Relaxed crystal structures

CeB3C3 (Pm-3n), relaxed in r2SCAN:
{"group": "Pm-3n", "cell": {"a": 4.888}, "sites": [["Ce", "2a", 0, 0, 0], ["B", "6c", 0.25, 0, 0.5], ["C", "6d", 0.25, 0.5, 0]]}
